Relaxed structures from a DFT study of these cases:
- P on Si's site with added H near the interface of HfO2/SiO2 on Si0.75Ge0.25(001) strained to Si
- P on Si's site near the interface of HfO2/SiO2 on Si0.75Ge0.25(001) strained to Si

They can include metastable forms and reference structures, such as a clean host or a free molecule. Learned potentials proposed many of the starting structures, and made any amorphous part.

A periodic cell (Ge22H5Hf33O130PSi99), relaxed in r2SCAN:
290
Lattice="10.8885 0 0 0 10.8885 0 1.0626 -0.3853 38.1647" pbc="T T T"
O 2.83 2.781 0.075
O 8.3 8.15 0.124
Si 4.037 3.876 0.22
Si 9.466 9.285 0.199
Si 1.583 1.763 0.328
Si 1.988 7.072 0.295
Si 4.057 9.405 0.282
Si 7.194 6.995 0.401
Si 7.491 1.819 0.489
Si 9.131 3.588 0.487
Ge 2.815 0.073 1.544
Si 0.232 8.153 1.498
Si 8.504 0.066 1.631
Si 5.662 2.792 1.607
Si 3.064 5.52 1.635
Ge 5.577 8.196 1.629
Ge 8.29 5.406 1.736
Ge 0.056 2.769 1.764
Si 4.279 1.396 2.939
Ge 1.551 4.227 2.992
Si 9.795 6.808 2.961
Si 1.505 9.538 2.97
Ge 7.008 9.634 2.966
Si 6.897 4.11 3.134
Si 4.325 6.819 3.108
Si 9.75 1.309 3.172
Ge 8.389 8.182 4.346
Si 5.603 0.065 4.369
Si 8.324 2.727 4.422
Ge 2.916 2.753 4.363
Si 0.194 5.522 4.425
Si 2.898 8.211 4.362
Si 0.239 -0.03 4.469
Si 5.637 5.492 4.521
Si 4.272 9.566 5.749
Si 1.565 1.38 5.805
Si 6.961 1.385 5.762
Si 4.247 4.119 5.792
Si 9.721 4.11 5.757
Si 1.554 6.868 5.751
Si 7.032 6.858 5.824
Si 9.726 9.536 5.781
Si 2.953 0.047 7.148
Ge 8.341 0.018 7.149
Si 8.417 5.495 7.148
Ge 5.6 2.735 7.16
Si 11.057 2.743 7.153
Ge 2.887 5.497 7.162
Si 5.645 8.235 7.16
Ge 11.059 8.162 7.171
Si 1.487 4.127 8.527
Ge 7.004 4.166 8.516
Si 4.291 6.87 8.522
Ge 1.553 9.586 8.541
Si 4.256 1.377 8.573
Si 9.707 1.384 8.554
Si 9.712 6.817 8.602
Si 6.993 9.565 8.589
Si 2.876 2.792 9.843
Si 11.023 0.007 9.923
Si 5.63 5.533 9.88
Si 5.653 0.061 9.957
Ge 8.321 2.739 9.967
Si 11.083 5.466 9.955
Ge 2.94 8.189 9.957
Si 8.35 8.194 9.953
H 5.477 2.877 10.47
Si 1.551 1.394 11.138
Si 4.497 3.917 11.158
Si 9.71 4.109 11.294
Si 1.615 6.755 11.338
Si 6.974 6.827 11.286
Si 4.374 9.549 11.295
Si 6.959 1.384 11.438
Si 9.698 9.534 11.364
Ge 2.986 0.117 12.517
Ge 11.065 2.653 12.559
Si 3.101 5.423 12.628
Ge 8.313 5.446 12.692
Si 11.122 8.148 12.676
Si 8.331 -0.027 12.811
Ge 5.676 8.172 12.761
P 5.695 2.672 12.943
Ge 1.607 4.071 13.859
Si 1.668 9.58 13.879
Si 9.789 1.294 14.073
Si 9.753 6.816 14.078
Si 4.32 1.29 14.153
Si 7.007 4.062 14.226
Si 4.223 6.865 14.172
Ge 7.047 9.489 14.357
Si 2.653 2.513 15.241
Si 10.954 5.189 15.226
Si 0.572 0.159 15.302
Si 8.759 2.928 15.352
Si 3.263 8.726 15.365
Si 5.077 10.353 15.446
Si 5.819 5.742 15.461
Si 8.262 7.795 15.627
O 1.615 1.348 15.735
O 9.863 4.07 15.807
O 7.087 6.689 15.879
H 0.823 5.807 16.335
O 3.06 3.312 16.592
O 8.213 2.165 16.691
O 11.202 10.241 16.713
O 2.468 8.619 16.833
H 5.313 -0.105 16.855
O 5.103 5.413 16.889
O 8.894 8.051 17.127
Si 1.278 9.348 17.689
O 6.487 3.548 18.023
Si 2.599 3.368 18.14
Si 7.868 2.71 18.176
O 10.044 5.897 18.164
O 1.076 3.962 18.259
Si 5.321 4.64 18.283
Si 9.785 7.484 18.369
O 11.211 8.245 18.39
O 2.688 1.883 18.746
O 9.23 3.463 18.676
O 3.84 4.196 18.811
Si 10.51 4.482 18.825
O 1.97 10.246 18.844
O 7.437 1.507 19.141
O 5.961 5.558 19.454
Si 2.069 0.74 19.69
O 9 7.722 19.797
O 0.566 1.26 20.051
O 6.661 10.068 20.147
Si 7.527 0.542 20.422
O 10.731 4.737 20.395
O 9.124 0.252 20.598
O 2.928 0.558 21.041
Si 6.387 5.178 20.973
Si 10.388 1.023 21.217
O 7.83 4.52 21.248
Si 9.194 7.981 21.391
Hf 5.995 8.795 21.478
O 5.281 4.148 21.599
O 6.381 6.653 21.672
O 10.365 8.945 21.744
O 7.074 1.204 21.815
O 3.249 5.747 21.824
Hf 9.715 4.455 21.998
O 4.143 8.221 22.04
O 10.03 2.408 22.06
O 9.32 6.573 22.247
O 7.854 8.564 22.218
O 2.849 3.13 22.327
O 1.545 7.686 22.312
Si 3.885 4.355 22.354
O 11.038 0.27 22.499
Si 3.01 7.175 22.53
O 5.386 10.27 22.741
Hf 3.145 1.023 22.952
O 11.289 4.806 23.311
Hf 0.688 9.223 23.286
Hf 7.578 6.63 23.497
O 2.579 9.944 23.452
Hf 6.574 0.84 23.702
O 4.9 1.95 23.747
O 1.586 1.803 23.895
O 3.835 4.591 24.011
O 6.466 5.001 23.979
Hf 10.431 1.529 24.12
O 8.856 4.856 24.114
O 8.405 1.974 24.168
O 3.342 7.198 24.206
O 5.875 7.609 24.2
Hf 1.842 3.818 24.337
Hf 4.432 9.185 24.29
O 11.458 7.818 24.821
Hf 10.425 6.024 24.897
O 10.628 10.591 24.895
O 8.725 7.445 24.951
Hf 5.034 5.915 25.144
O 6.214 10.137 25.056
O 3.711 0.327 25.217
Hf 7.498 3.598 25.173
O 10.994 3.062 25.419
O 1.375 5.47 25.631
O 6.577 1.662 25.709
Hf 4.537 2.19 25.883
O 2.712 3 26.061
O 5.582 4.002 26.088
Hf 2.151 7.307 26.172
O 3.71 8.763 26.191
O 6.693 6.263 26.482
O 3.754 6.014 26.668
O 8.595 9.76 26.685
O 9.783 5.985 26.771
Hf 6.811 -0.256 26.921
Hf 8.291 7.577 26.946
O 1.448 0.765 27.007
O 1.273 9.109 27.028
Hf 10.514 10.41 26.95
O 7.99 3.748 27.065
Hf 3.012 10.464 27.064
O 9.916 1.442 27.192
Hf 0.931 2.704 27.318
O 4.685 0.878 27.512
O 6.486 8.804 27.717
Hf 6.502 4.906 28.051
O 1.939 6.894 28.231
O 9.966 7.935 28.18
O 7.259 1.122 28.353
O 10.383 3.903 28.361
Hf 8.869 2.485 28.537
O 2.233 3.78 28.478
O 4.897 3.657 28.609
Hf 3.371 5.46 28.653
O 8.015 6.163 28.707
Hf 9.947 5.844 28.912
O 5.217 6.376 29.007
O 2.762 9.712 29.026
O 10.611 10.324 29.033
Hf 0.826 8.502 29.137
Hf 5.59 1.87 29.363
O 0.914 1.856 29.504
Hf 5.755 8.316 29.548
O 7.29 3.46 29.561
O 5.401 10.474 29.818
O 3.719 1.498 30.052
O 11.061 6.926 30.272
O 9.269 1.872 30.432
Hf 2.346 2.958 30.359
O 2.895 5.101 30.538
O 7.372 8.195 30.524
Hf 10.889 0.48 30.744
Hf 3.598 10.353 30.678
O 9.526 4.659 30.89
O 4.391 8.459 31.045
O 0.908 9.352 31.045
O 5.839 2.497 31.394
Hf 7.918 3.235 31.552
O 1.936 0.848 31.757
O 1.041 3.678 31.808
Si 10.563 4.495 32.11
Si 7.699 8.394 32.094
O 3.488 3.369 32.228
O 7.059 4.921 32.224
Hf 11.152 7.859 32.3
O 9.868 0.084 32.434
O 2.379 7.202 32.416
O 9.159 7.831 32.36
O 7.45 9.941 32.467
Hf 2.5 5.174 32.616
Si 4.82 2.592 32.669
O 7.792 1.695 32.783
O 11.221 5.803 32.779
O 6.485 7.581 32.908
O 3.199 9.828 32.855
O 4.25 1.107 33.038
Si 8.395 0.236 33.078
Si 2.736 0.467 33.146
O 4.709 5.933 33.093
Hf 4.04 7.941 33.117
O 9.737 3.579 33.206
Si 6.358 5.928 33.24
O 5.428 3.314 34
O 11.183 8.716 34.087
O 1.909 0.774 34.461
O 2.424 5.182 34.578
O 8.247 0.055 34.702
O 7.169 5.829 34.654
Si 9.959 3.427 34.87
O 3.4 7.595 34.972
O 11.487 2.879 35.203
O 8.766 2.5 35.407
O 9.621 4.908 35.41
O 9.242 7.463 35.391
O 3.469 2.538 35.474
Si 5.096 2.792 35.527
Si 10.741 8.132 35.518
Si 1.937 1.958 35.58
Si 8.472 6.054 35.61
Si 2.421 6.434 35.598
Si 7.785 1.232 35.709
O 6.173 1.557 35.659
O 11.802 6.966 35.876
O 5.432 3.789 36.775
O 10.801 9.208 36.765
O 1.84 1.271 37.044
O 2.83 5.864 37.068
O 7.859 5.98 37.112
O 8.106 0.773 37.214
H 5.772 9.595 37.24
H 10.691 3.639 37.333
O 4.004 7.923 37.968

A periodic cell (Ge22H5Hf33O130PSi99), relaxed in r2SCAN:
290
Lattice="10.8885 0 0 0 10.8885 0 1.0626 -0.3853 38.1647" pbc="T T T"
O 2.829 2.786 0.075
O 8.3 8.151 0.123
Si 4.037 3.881 0.217
Si 9.466 9.285 0.196
Si 1.585 1.765 0.326
Si 1.988 7.074 0.293
Si 4.058 9.406 0.278
Si 7.196 6.995 0.398
Si 7.492 1.819 0.487
Si 9.133 3.588 0.485
Ge 2.818 0.075 1.54
Si 0.232 8.155 1.496
Si 8.506 0.066 1.631
Si 5.663 2.797 1.601
Si 3.061 5.523 1.636
Ge 5.578 8.197 1.625
Ge 8.293 5.407 1.732
Ge 0.057 2.77 1.762
Si 4.281 1.402 2.933
Ge 1.546 4.229 2.992
Si 9.796 6.809 2.959
Si 1.506 9.541 2.965
Ge 7.01 9.631 2.964
Si 6.897 4.112 3.128
Si 4.324 6.825 3.106
Si 9.754 1.309 3.171
Ge 8.392 8.178 4.348
Si 5.607 0.07 4.359
Si 8.323 2.728 4.412
Ge 2.915 2.755 4.359
Si 0.188 5.524 4.428
Si 2.9 8.22 4.362
Si 0.245 -0.03 4.469
Si 5.638 5.495 4.514
Si 1.553 6.872 5.745
Si 4.275 9.586 5.745
Si 1.567 1.385 5.807
Si 6.971 1.38 5.756
Si 4.248 4.122 5.782
Si 9.706 4.11 5.756
Si 7.028 6.856 5.827
Si 9.731 9.535 5.779
Ge 5.603 2.73 7.141
Si 11.043 2.741 7.143
Ge 2.891 5.502 7.149
Si 5.651 8.258 7.146
Ge 8.351 0.018 7.152
Si 2.959 0.061 7.16
Si 8.398 5.483 7.162
Ge 11.06 8.161 7.171
Si 1.484 4.122 8.497
Ge 6.987 4.134 8.535
Si 4.3 6.889 8.491
Ge 1.559 9.591 8.537
Si 4.28 1.39 8.585
Si 9.713 1.381 8.565
Si 9.705 6.811 8.593
Si 7 9.571 8.592
Si 2.876 2.809 9.825
Si 11.045 0.008 9.936
Si 11.075 5.455 9.939
Si 5.623 5.553 9.856
Ge 2.949 8.195 9.949
Si 5.671 0.066 9.976
Ge 8.315 2.715 9.993
Si 8.358 8.189 9.953
Si 4.19 4.249 11.142
Si 1.582 1.399 11.153
Si 9.717 4.1 11.293
Si 1.556 6.804 11.311
Si 6.98 6.818 11.285
Si 4.379 9.548 11.299
Si 9.738 9.498 11.366
Si 7.067 1.271 11.487
H 5.055 3.349 11.951
Ge 3.018 0.12 12.539
Ge 11.07 2.643 12.562
Ge 8.319 5.431 12.688
Si 2.968 5.535 12.659
Si 11.119 8.144 12.691
Si 8.404 -0.097 12.838
Ge 5.687 8.168 12.76
P 6.288 2.109 13.455
Ge 1.612 4.051 13.87
Si 1.682 9.57 13.882
Si 9.797 1.303 14.093
Si 9.761 6.786 14.093
Si 4.377 1.229 14.202
Si 4.232 6.861 14.169
Si 7.075 4.054 14.26
Ge 7.04 9.471 14.378
Si 2.709 2.505 15.236
Si 0.595 0.165 15.297
Si 11.004 5.192 15.264
Si 8.823 2.973 15.404
Si 3.244 8.68 15.386
Si 5.82 5.705 15.453
Si 5.044 10.273 15.506
Si 8.255 7.77 15.627
O 1.663 1.339 15.71
O 9.981 4.048 15.905
O 7.08 6.661 15.87
H 0.892 5.862 16.331
O 3.071 3.317 16.592
O 8.268 2.171 16.719
O 11.221 10.254 16.713
O 2.429 8.561 16.84
O 5.098 5.392 16.882
H 5.299 10.66 16.924
O 8.877 8.029 17.131
Si 1.27 9.339 17.693
O 6.512 3.554 18.018
Si 2.612 3.359 18.142
Si 7.889 2.713 18.194
O 10.06 5.896 18.169
O 1.095 3.963 18.275
Si 5.333 4.631 18.282
Si 9.772 7.478 18.376
O 11.182 8.266 18.407
O 2.695 1.868 18.734
O 9.244 3.465 18.719
O 3.859 4.175 18.818
Si 10.528 4.485 18.836
O 1.986 10.231 18.84
O 7.435 1.514 19.154
O 5.966 5.556 19.451
Si 2.08 0.727 19.682
O 8.984 7.707 19.804
O 0.577 1.247 20.045
O 6.667 10.064 20.148
Si 7.534 0.537 20.424
O 10.751 4.755 20.405
O 9.131 0.247 20.589
O 2.939 0.552 21.036
Si 6.391 5.178 20.971
Si 10.396 1.017 21.209
O 7.834 4.521 21.249
Si 9.192 7.975 21.395
Hf 5.998 8.792 21.477
O 5.286 4.146 21.598
O 6.382 6.651 21.671
O 10.365 8.94 21.741
O 7.087 1.193 21.822
O 3.251 5.743 21.823
Hf 9.72 4.451 21.995
O 4.146 8.217 22.041
O 10.037 2.404 22.051
O 7.855 8.561 22.224
O 2.854 3.125 22.323
O 9.323 6.569 22.254
O 1.548 7.683 22.308
Si 3.888 4.35 22.351
O 11.042 0.265 22.494
Si 3.012 7.17 22.529
O 5.387 10.267 22.741
Hf 3.15 1.018 22.947
O 11.291 4.8 23.312
Hf 0.69 9.218 23.282
O 2.581 9.94 23.45
Hf 7.578 6.624 23.498
Hf 6.578 0.833 23.705
O 4.903 1.944 23.746
O 1.59 1.799 23.891
O 3.837 4.585 24.009
O 6.467 4.995 23.98
Hf 10.434 1.525 24.114
O 8.858 4.85 24.115
O 8.409 1.971 24.168
O 3.342 7.193 24.205
O 5.875 7.602 24.201
Hf 1.844 3.812 24.335
Hf 4.433 9.179 24.288
O 11.459 7.814 24.818
Hf 10.426 6.02 24.895
O 10.63 10.588 24.892
O 8.725 7.44 24.951
Hf 5.035 5.909 25.144
O 6.216 10.131 25.056
O 3.713 0.322 25.216
Hf 7.501 3.593 25.172
O 10.998 3.055 25.417
O 1.375 5.465 25.629
O 6.58 1.656 25.709
Hf 4.539 2.185 25.881
O 2.714 2.995 26.06
O 5.584 3.997 26.089
Hf 2.151 7.302 26.17
O 3.71 8.758 26.19
O 6.694 6.258 26.482
O 3.755 6.009 26.667
O 8.597 9.756 26.684
O 9.785 5.981 26.769
Hf 6.813 -0.26 26.921
Hf 8.292 7.573 26.945
Hf 10.516 10.407 26.947
O 1.45 0.761 27.007
O 1.274 9.105 27.026
O 7.991 3.744 27.065
Hf 3.014 10.46 27.062
O 9.918 1.439 27.193
Hf 0.932 2.7 27.316
O 4.686 0.875 27.511
O 6.488 8.8 27.717
Hf 6.503 4.902 28.05
O 1.939 6.889 28.23
O 9.967 7.931 28.18
O 7.26 1.118 28.353
O 10.384 3.899 28.36
Hf 8.871 2.482 28.536
O 2.235 3.775 28.477
O 4.898 3.654 28.611
Hf 3.372 5.456 28.652
O 8.017 6.158 28.707
Hf 9.949 5.84 28.91
O 5.217 6.373 29.007
O 2.763 9.707 29.024
O 10.612 10.32 29.031
Hf 0.827 8.498 29.135
Hf 5.59 1.867 29.362
O 0.915 1.852 29.504
Hf 5.756 8.313 29.547
O 7.291 3.456 29.56
O 5.402 10.47 29.817
O 3.721 1.494 30.052
O 11.062 6.923 30.272
O 9.27 1.869 30.432
Hf 2.347 2.955 30.358
O 2.895 5.099 30.538
O 7.374 8.193 30.524
Hf 10.89 0.476 30.742
Hf 3.598 10.349 30.676
O 9.528 4.655 30.89
O 4.392 8.456 31.045
O 0.91 9.349 31.044
O 5.841 2.493 31.393
Hf 7.919 3.231 31.551
O 1.937 0.845 31.756
O 1.043 3.675 31.808
Si 10.564 4.492 32.109
Si 7.7 8.391 32.093
O 3.489 3.366 32.227
O 7.061 4.918 32.222
Hf 11.153 7.856 32.297
O 9.87 0.081 32.434
O 2.38 7.2 32.416
O 9.16 7.828 32.359
O 7.451 9.939 32.468
Hf 2.501 5.171 32.615
Si 4.821 2.589 32.668
O 7.794 1.693 32.783
O 11.222 5.8 32.778
O 6.486 7.578 32.907
O 3.201 9.825 32.855
O 4.252 1.105 33.04
Si 8.396 0.234 33.078
Si 2.738 0.464 33.145
O 4.71 5.93 33.092
Hf 4.041 7.939 33.115
O 9.738 3.576 33.206
Si 6.36 5.925 33.238
O 5.429 3.312 33.998
O 11.185 8.714 34.085
O 1.911 0.771 34.461
O 2.424 5.179 34.578
O 8.247 0.054 34.702
O 7.171 5.827 34.652
Si 9.96 3.426 34.869
O 3.402 7.593 34.971
O 11.489 2.876 35.203
O 8.768 2.499 35.408
O 9.623 4.906 35.41
O 9.244 7.462 35.39
O 3.471 2.537 35.474
Si 5.097 2.793 35.525
Si 10.743 8.13 35.515
Si 1.939 1.956 35.578
Si 8.474 6.052 35.608
Si 2.423 6.433 35.597
Si 7.787 1.231 35.708
O 6.174 1.558 35.663
O 11.804 6.965 35.877
O 5.43 3.793 36.773
O 10.802 9.208 36.762
O 1.842 1.271 37.043
O 2.832 5.864 37.068
O 7.86 5.98 37.11
O 8.108 0.77 37.214
H 5.772 9.594 37.235
H 10.696 3.642 37.333
O 4.005 7.924 37.968

A periodic cell (Ge22H5Hf33O130PSi99, charge +1, net moment 1 μB), relaxed in r2SCAN:
290
Lattice="10.8885 0 0 0 10.8885 0 1.0626 -0.3853 38.1647" pbc="T T T"
O 2.816 2.754 0.093
O 8.283 8.128 0.142
Si 4.025 3.848 0.216
Si 9.454 9.257 0.194
Si 1.566 1.737 0.315
Si 1.972 7.039 0.281
Si 4.042 9.376 0.267
Si 7.181 6.966 0.391
Si 7.478 1.788 0.472
Si 9.116 3.559 0.475
Ge 2.795 0.041 1.528
Si 0.216 8.116 1.488
Si 8.488 0.038 1.624
Si 5.648 2.751 1.596
Si 3.045 5.49 1.629
Ge 5.558 8.163 1.616
Ge 8.272 5.372 1.726
Ge 10.924 2.736 1.755
Si 4.26 1.354 2.924
Si 9.778 6.771 2.95
Ge 6.988 9.599 2.95
Ge 1.526 4.196 2.979
Si 1.489 9.502 2.953
Si 6.881 4.069 3.118
Si 4.306 6.79 3.097
Si 9.734 1.278 3.163
Ge 2.893 2.715 4.339
Ge 8.368 8.143 4.328
Si 5.576 0.016 4.356
Si 8.307 2.693 4.41
Si 0.17 5.487 4.42
Si 2.876 8.178 4.351
Si 5.616 5.448 4.496
Si 0.222 10.819 4.451
Si 6.938 1.342 5.732
Si 1.533 6.834 5.741
Si 4.249 9.518 5.75
Si 1.546 1.345 5.782
Si 4.219 4.082 5.763
Si 9.695 4.076 5.756
Si 7.011 6.805 5.797
Si 9.707 9.497 5.759
Si 2.923 0.014 7.136
Ge 8.31 -0.026 7.116
Ge 5.577 2.696 7.118
Si 11.038 2.7 7.134
Ge 2.864 5.451 7.143
Si 8.389 5.466 7.149
Si 5.614 8.148 7.141
Ge 11.034 8.127 7.158
Si 4.253 1.342 8.544
Si 9.678 1.341 8.513
Si 1.472 4.085 8.51
Ge 6.971 4.107 8.496
Si 4.273 6.779 8.536
Ge 1.533 9.549 8.528
Si 6.976 9.477 8.525
Si 9.695 6.784 8.598
Si 2.863 2.743 9.831
Si 5.627 -0.046 9.866
Si 10.981 -0.026 9.892
Ge 8.317 2.713 9.931
Si 5.629 5.442 9.926
Si 11.056 5.421 9.949
Ge 2.918 8.141 9.938
Si 8.323 8.158 9.946
Si 1.487 1.375 11.109
Si 4.221 4.079 11.249
Si 6.957 1.27 11.29
Si 9.666 4.094 11.303
Si 1.537 6.773 11.329
Si 6.958 6.802 11.306
Si 4.338 9.515 11.273
Si 9.652 9.533 11.359
Ge 2.853 0.022 12.449
P 5.342 2.426 12.399
Ge 11.043 2.66 12.555
Si 2.998 5.514 12.704
Ge 8.327 5.475 12.724
Si 11.046 8.139 12.699
Si 8.312 0.022 12.804
Ge 5.679 8.191 12.754
H 6.256 3.33 13.763
Ge 1.549 4.099 13.872
Si 1.59 9.549 13.885
Si 4.178 1.263 13.981
Si 9.76 1.347 14.092
Si 9.71 6.831 14.145
Si 4.25 6.907 14.193
Ge 7.045 9.558 14.333
Si 7.192 4.317 14.482
Si 2.631 2.541 15.211
Si 0.544 0.165 15.309
Si 10.99 5.248 15.296
Si 3.245 8.768 15.344
Si 5.046 10.426 15.35
Si 8.85 2.995 15.47
Si 5.846 5.899 15.583
O 1.616 1.349 15.675
Si 8.257 7.921 15.686
O 10.032 4.05 15.936
O 6.948 7.015 16.036
H 0.928 5.907 16.329
O 3.072 3.299 16.568
H 5.239 0.073 16.727
O 11.22 10.269 16.733
O 8.286 2.165 16.752
O 2.495 8.669 16.822
O 5.075 5.494 16.947
O 8.971 8.14 17.14
Si 1.308 9.379 17.709
O 6.518 3.602 17.956
Si 2.611 3.371 18.132
O 10.072 5.931 18.138
Si 7.88 2.751 18.218
O 1.097 3.99 18.249
Si 5.336 4.659 18.306
Si 9.829 7.517 18.388
O 11.266 8.257 18.402
O 2.691 1.884 18.722
O 9.238 3.515 18.707
O 3.86 4.181 18.801
Si 10.534 4.522 18.834
O 2.006 10.267 18.857
O 7.396 1.581 19.19
O 5.983 5.553 19.478
Si 2.093 0.761 19.708
O 9.027 7.74 19.798
O 0.589 1.278 20.056
O 6.672 10.097 20.151
Si 7.534 0.57 20.44
O 10.76 4.793 20.395
O 9.139 0.296 20.559
O 2.961 0.589 21.047
Si 6.409 5.192 21.004
Si 10.398 1.049 21.216
O 7.853 4.535 21.26
Si 9.214 8.005 21.398
Hf 6.008 8.823 21.493
O 5.299 4.16 21.616
O 6.404 6.676 21.677
O 10.39 8.969 21.727
O 7.107 1.209 21.846
O 3.268 5.763 21.823
Hf 9.743 4.482 22.007
O 4.158 8.237 22.024
O 10.047 2.437 22.052
O 9.338 6.597 22.25
O 7.876 8.592 22.218
O 2.867 3.145 22.336
O 1.561 7.703 22.308
Si 3.9 4.372 22.365
O 11.03 0.287 22.5
Si 3.026 7.193 22.527
O 5.392 10.295 22.752
Hf 3.17 1.042 22.971
O 11.311 4.826 23.313
Hf 0.703 9.239 23.285
O 2.591 9.961 23.45
Hf 7.597 6.655 23.506
Hf 6.59 0.853 23.73
O 4.919 1.972 23.765
O 1.597 1.815 23.894
O 3.846 4.613 24.018
O 6.484 5.025 23.978
Hf 10.442 1.542 24.126
O 8.875 4.873 24.11
O 8.42 1.992 24.176
O 3.359 7.22 24.202
O 5.89 7.632 24.197
Hf 1.857 3.83 24.345
Hf 4.442 9.203 24.3
O 11.475 7.831 24.818
Hf 10.441 6.038 24.906
O 10.642 10.602 24.894
O 8.745 7.462 24.958
Hf 5.051 5.935 25.145
O 6.225 10.148 25.068
O 3.723 0.342 25.218
Hf 7.514 3.616 25.174
O 11.008 3.078 25.42
O 1.39 5.483 25.636
O 6.595 1.674 25.726
Hf 4.555 2.206 25.903
O 2.726 3.009 26.063
O 5.598 4.019 26.082
Hf 2.164 7.319 26.174
O 3.723 8.776 26.197
O 6.708 6.272 26.481
O 3.769 6.028 26.667
O 8.606 9.768 26.691
O 9.796 5.991 26.775
Hf 6.82 -0.253 26.936
O 1.458 0.774 27.006
Hf 8.302 7.587 26.954
O 1.282 9.116 27.03
Hf 10.525 10.42 26.95
O 8.003 3.757 27.067
Hf 3.021 10.474 27.07
O 9.926 1.453 27.19
Hf 0.938 2.712 27.319
O 4.698 0.877 27.517
O 6.502 8.801 27.723
Hf 6.511 4.91 28.048
O 1.949 6.9 28.232
O 9.974 7.938 28.189
O 7.272 1.123 28.363
O 10.392 3.908 28.366
Hf 8.878 2.49 28.539
O 2.243 3.781 28.479
O 4.907 3.647 28.589
Hf 3.377 5.463 28.648
O 8.022 6.166 28.708
Hf 9.953 5.847 28.916
O 5.224 6.371 29.008
O 2.767 9.717 29.028
O 10.62 10.329 29.031
Hf 0.833 8.505 29.139
Hf 5.599 1.873 29.363
O 0.92 1.858 29.503
Hf 5.763 8.31 29.549
O 7.294 3.462 29.561
O 5.41 10.467 29.815
O 3.729 1.497 30.055
O 11.07 6.927 30.277
O 9.275 1.876 30.435
Hf 2.353 2.956 30.357
O 2.909 5.1 30.537
O 7.377 8.181 30.527
Hf 10.895 0.481 30.742
Hf 3.61 10.352 30.677
O 9.526 4.661 30.893
O 4.397 8.455 31.048
O 0.909 9.352 31.047
O 5.844 2.497 31.396
Hf 7.922 3.233 31.55
O 1.941 0.848 31.755
O 1.045 3.681 31.803
Si 10.566 4.495 32.109
Si 7.699 8.39 32.096
O 3.488 3.366 32.23
O 7.061 4.917 32.224
Hf 11.151 7.857 32.294
O 9.871 0.079 32.431
O 2.379 7.202 32.417
O 9.159 7.83 32.37
O 7.448 9.94 32.458
Hf 2.502 5.173 32.606
Si 4.821 2.589 32.667
O 7.795 1.694 32.788
O 11.221 5.802 32.783
O 6.485 7.579 32.913
O 3.204 9.825 32.857
O 4.253 1.106 33.045
Si 8.395 0.231 33.068
Si 2.74 0.463 33.142
O 4.707 5.929 33.09
Hf 4.041 7.939 33.114
O 9.742 3.572 33.205
Si 6.357 5.925 33.236
O 5.425 3.31 34.003
O 11.187 8.705 34.093
O 1.908 0.765 34.457
O 2.42 5.165 34.572
O 8.246 0.041 34.693
O 7.164 5.819 34.653
Si 9.958 3.415 34.863
O 3.401 7.581 34.976
O 11.484 2.869 35.21
O 8.769 2.486 35.414
O 9.619 4.892 35.415
O 9.241 7.448 35.402
O 3.467 2.524 35.488
Si 5.093 2.779 35.521
Si 10.742 8.114 35.514
Si 1.933 1.947 35.572
Si 8.469 6.038 35.602
Si 2.42 6.418 35.587
Si 7.784 1.218 35.694
O 6.171 1.546 35.661
O 11.805 6.954 35.889
O 5.423 3.767 36.784
O 10.792 9.188 36.771
O 1.828 1.254 37.038
O 2.825 5.831 37.06
O 7.851 5.956 37.107
O 8.098 0.745 37.203
H 5.76 9.566 37.229
H 10.688 3.62 37.332
O 3.985 7.895 37.971
